Relaxed surfaces of Sc2SeO5 (P21/c)

Miller indices refer to the conventional cell with roughly a = 7.9 Å, b = 5.3 Å, c = 11.2 Å, beta = 112.9°. A slab's termination, or an adsorbate's site, needn't be the most stable one. Unless it was free, the lattice is the bulk crystal's, which may come from another functional.

A (100) slab (40 O, 16 Sc and 8 Se atoms), relaxed in r2SCAN:
64
Lattice="5.2771 0 0 0 11.2199 0 0 0 30.1095" pbc="T T F"
O 5.074 3.63 8.152
O 2.841 9.24 8.152
Se 3.629 2.816 8.404
Se 4.286 8.425 8.404
O 3.959 1.401 9.364
O 3.956 7.011 9.364
O 3.11 3.928 9.618
O 4.805 9.538 9.618
Sc 5.07 4.93 10.001
Sc 2.845 10.54 10.001
O 0.598 3.312 10.786
O 2.04 8.921 10.786
O 1.365 0.266 11.094
O 1.273 5.876 11.094
Sc 5.029 1.602 11.276
Sc 2.887 7.212 11.276
Sc 2.342 3.974 11.599
Sc 0.296 9.584 11.599
O 3.932 5.368 11.675
O 3.984 10.978 11.675
O 3.351 2.349 12.225
O 4.565 7.959 12.225
Sc 2.531 0.633 12.852
Sc 0.108 6.243 12.852
O 0.739 1.757 13.301
O 1.899 7.367 13.301
O 1.239 4.365 13.413
O 1.4 9.975 13.413
Se 0.553 3.105 14.367
Se 2.086 8.715 14.367
O 3.465 0.291 14.682
O 4.451 5.901 14.682
O 1.812 2.813 15.427
O 0.826 8.423 15.427
Se 4.724 -0.001 15.743
Se 3.191 5.609 15.743
O 3.877 4.349 16.696
O 4.038 9.959 16.696
O 4.538 1.347 16.809
O 3.378 6.957 16.809
Sc 2.746 2.471 17.258
Sc 5.17 8.081 17.258
O 1.926 0.755 17.885
O 0.712 6.365 17.885
O 1.293 3.346 18.434
O 1.345 8.956 18.434
Sc 4.981 4.74 18.511
Sc 2.935 10.35 18.511
Sc 0.248 1.502 18.833
Sc 2.39 7.112 18.833
O 3.912 2.838 19.015
O 4.004 8.448 19.015
O 3.237 5.403 19.323
O 4.679 11.013 19.323
Sc 2.432 3.784 20.109
Sc 0.207 9.394 20.109
O 0.472 4.786 20.491
O 2.167 10.396 20.491
O 1.318 1.703 20.745
O 1.321 7.313 20.745
Se 1.648 0.289 21.705
Se 0.991 5.899 21.705
O 2.436 5.084 21.957
O 0.203 10.694 21.957

A (21-1) slab (80 O, 32 Sc and 16 Se atoms), relaxed in r2SCAN:
128
Lattice="12.1031 0 0 5.2227 11.2453 0 0 0 29.8524" pbc="T T F"
Se 14.122 9.004 7.783
O 15.253 10.125 8.34
O 14.639 7.566 8.624
O 12.717 9.193 8.711
O 10.364 4.162 8.804
O 2.991 4.619 9.449
O 7.334 6.804 9.414
O 2.995 1.598 9.538
Se 10.455 5.621 9.612
O 6.099 10.41 9.632
O 12.121 6.068 9.816
Sc 3.813 6.442 9.785
Sc 4.078 3.042 10.041
Sc 1.222 1.123 10.095
O 5.438 5.088 10.109
O 12.498 3.014 10.173
Sc 6.691 8.634 10.171
Sc 16.162 10.087 10.234
Se 7.113 5.394 10.348
O 4.842 8.121 10.33
O 5.95 2.185 10.442
Sc 13.222 8.054 10.443
Se 7.293 1.196 10.501
Sc 10.575 2.769 10.587
Sc 13.502 4.639 10.708
O 11.133 0.814 10.799
O 14.353 9.604 10.992
O 8.443 2.264 11.224
O 10.173 4.883 11.154
O 14.498 6.59 11.175
O 6.949 0.165 11.837
O 2.946 3.395 11.803
O 7.799 8.966 11.793
O 7.107 6.019 11.922
O 1.432 1.217 12.198
O 12.606 8.149 12.395
O 4.825 10.019 12.517
O 12.809 5.063 12.635
O 10.718 2.776 12.659
Sc 13.691 10.062 12.835
Sc 11.412 0.864 12.939
O 3.942 1.276 12.851
Se 2.574 2.22 13.012
Sc 13.936 6.626 13.148
Sc 10.881 4.824 13.157
O 9.79 9.79 13.192
O 10.056 6.697 13.307
Se 8.087 9.703 13.272
O 9.507 0.442 13.425
Sc 8.709 2.342 13.449
Sc 5.679 0.436 13.588
Se 4.632 8.7 13.603
Se 4.957 4.835 13.739
Sc 8.157 6.241 13.74
O 15.015 8.573 13.66
O 3.592 5.793 13.871
Sc 11.135 8.253 13.89
O 6.809 2.042 14.028
O 8.894 4.35 13.972
O 7.888 8.332 14.287
O 12.175 10.14 14.274
O 6.1 5.818 14.549
O 12.363 1.184 14.782
O 12.681 6.953 14.865
O 4.623 3.682 14.987
O 4.94 9.451 15.071
O 11.203 4.817 15.303
O 5.128 0.495 15.579
O 9.416 2.303 15.566
O 10.494 8.593 15.824
O 8.409 6.285 15.88
Sc 6.169 2.382 15.962
O 13.712 4.842 15.982
Sc 9.146 4.394 16.113
Se 12.346 5.8 16.114
Se 12.671 1.935 16.249
O 2.289 2.061 16.192
Sc 11.624 10.199 16.265
Sc 8.594 8.293 16.403
O 7.797 10.193 16.428
O 7.248 3.938 16.545
Se 9.216 0.932 16.58
O 7.513 0.845 16.66
Sc 3.367 4.009 16.704
Sc 6.423 5.811 16.695
Se 14.73 8.415 16.841
Sc 5.891 9.771 16.914
Sc 3.612 0.573 17.017
O 13.362 9.359 17.001
O 4.495 5.572 17.217
O 6.586 7.859 17.193
O 0.375 0.616 17.335
O 4.697 2.486 17.457
O 15.872 9.418 17.654
O 10.196 4.616 17.93
O 14.358 7.24 18.049
O 10.355 10.47 18.016
O 9.505 1.669 18.059
O 8.861 8.37 18.629
O 2.805 4.045 18.677
O 7.13 5.752 18.698
O 2.95 1.03 18.86
Sc 3.802 5.996 19.144
O 6.171 9.821 19.054
Sc 6.729 7.866 19.266
Sc 4.081 2.581 19.41
O 11.353 8.45 19.41
Se 10.011 9.438 19.351
O 12.461 2.514 19.522
Se 10.191 5.241 19.504
Sc 1.142 0.548 19.619
Sc 10.612 2.001 19.681
O 11.866 5.547 19.743
O 4.805 7.62 19.679
Sc 13.226 7.593 19.811
Sc 16.082 9.512 19.758
O 5.183 4.567 20.037
Sc 13.491 4.193 20.068
O 11.204 0.225 20.22
Se 6.848 5.013 20.241
O 14.309 9.037 20.315
O 9.97 3.831 20.438
O 14.312 6.016 20.403
O 6.939 6.473 21.049
O 4.587 1.442 21.142
O 2.664 3.068 21.229
O 2.051 0.51 21.513
Se 3.182 1.63 22.069

A (11-1) slab (60 O, 24 Sc and 12 Se atoms), relaxed in r2SCAN:
96
Lattice="9.5002 0 0 2.9029 10.4981 0 0 0 27.9822" pbc="T T F"
O 10.165 8.699 7.404
Se 5.518 5.827 7.679
Se 11.518 7.927 8.086
O 2.739 2.329 8.236
O 4.142 5.049 8.223
O 5.33 7.374 8.296
O 10.864 6.369 8.463
Sc 2.306 4.118 8.571
O 9.791 4.007 8.695
O 6.777 5.19 8.722
Sc 8.668 9.418 8.654
O 6.786 9.886 8.754
Sc 8.861 5.767 9.038
Sc 2.524 0.782 9.347
O 8.247 7.681 9.404
O 11.611 8.634 9.623
O 6.622 0.327 9.766
O 0.542 1.114 9.951
Sc 6.282 8.175 9.977
Sc 9.465 2.976 10.425
O 7.317 2.684 10.533
O 2.092 3.776 10.642
O 4.96 9.536 10.746
O 8.54 5.032 10.822
Sc 6.428 4.702 10.888
O 4.659 3.633 10.991
Sc 3.002 9.969 11.004
Se 6.595 1.268 11.153
O 3.246 1.464 11.221
O 5.862 6.592 11.181
Se 3.258 3.106 11.731
O 7.429 9.179 11.749
O 7.944 0.555 11.941
Se 2.593 6.619 11.978
O 9.492 3.095 12.504
O 2.6 8.262 12.455
Se 8.764 8.502 12.598
Sc 5.723 10.209 12.616
O 10.697 6.087 12.734
Sc 8.93 4.998 12.829
O 0.851 0.134 12.923
O 6.825 4.704 12.9
O 3.771 5.983 13.072
Sc 5.912 6.686 13.224
O 8.044 7.067 13.214
Sc 8.978 1.512 13.642
O 5.337 8.551 13.695
O 3.629 1.039 14.01
O 8.774 9.46 13.972
O 7.066 1.947 14.288
Sc 3.425 8.986 14.34
O 4.359 3.432 14.768
Sc 6.491 3.812 14.759
O 8.632 4.515 14.91
O 5.578 5.794 15.082
O 11.552 10.364 15.059
O 1.706 4.411 15.248
Sc 3.473 5.501 15.154
Sc 6.68 0.289 15.366
Se 3.639 1.996 15.385
O 9.803 2.236 15.527
O 2.911 7.403 15.478
Se 9.81 3.879 16.004
O 4.459 9.943 16.041
O 4.975 1.319 16.233
Se 9.145 7.392 16.251
O 6.541 3.906 16.801
O 9.157 9.034 16.761
Se 5.808 9.23 16.829
Sc 9.401 0.529 16.978
O 7.744 6.866 16.992
Sc 5.975 5.796 17.095
O 7.443 0.962 17.236
O 3.863 5.466 17.16
O 10.311 6.722 17.34
O 5.086 7.814 17.449
Sc 2.938 7.522 17.557
Sc 6.121 2.323 18.006
O 11.861 9.384 18.031
O 5.781 10.171 18.216
O 0.792 1.864 18.359
O 4.156 2.817 18.578
Sc 9.879 9.716 18.635
Sc 3.542 4.732 18.945
O 5.617 0.612 19.229
Sc 3.735 1.08 19.329
O 5.626 5.308 19.26
O 2.612 6.491 19.288
Sc 10.097 6.38 19.411
O 1.539 4.129 19.519
O 7.074 3.124 19.686
O 9.664 8.169 19.746
O 8.261 5.449 19.759
Se 0.885 2.571 19.896
Se 6.885 4.671 20.304
O 2.238 1.799 20.578
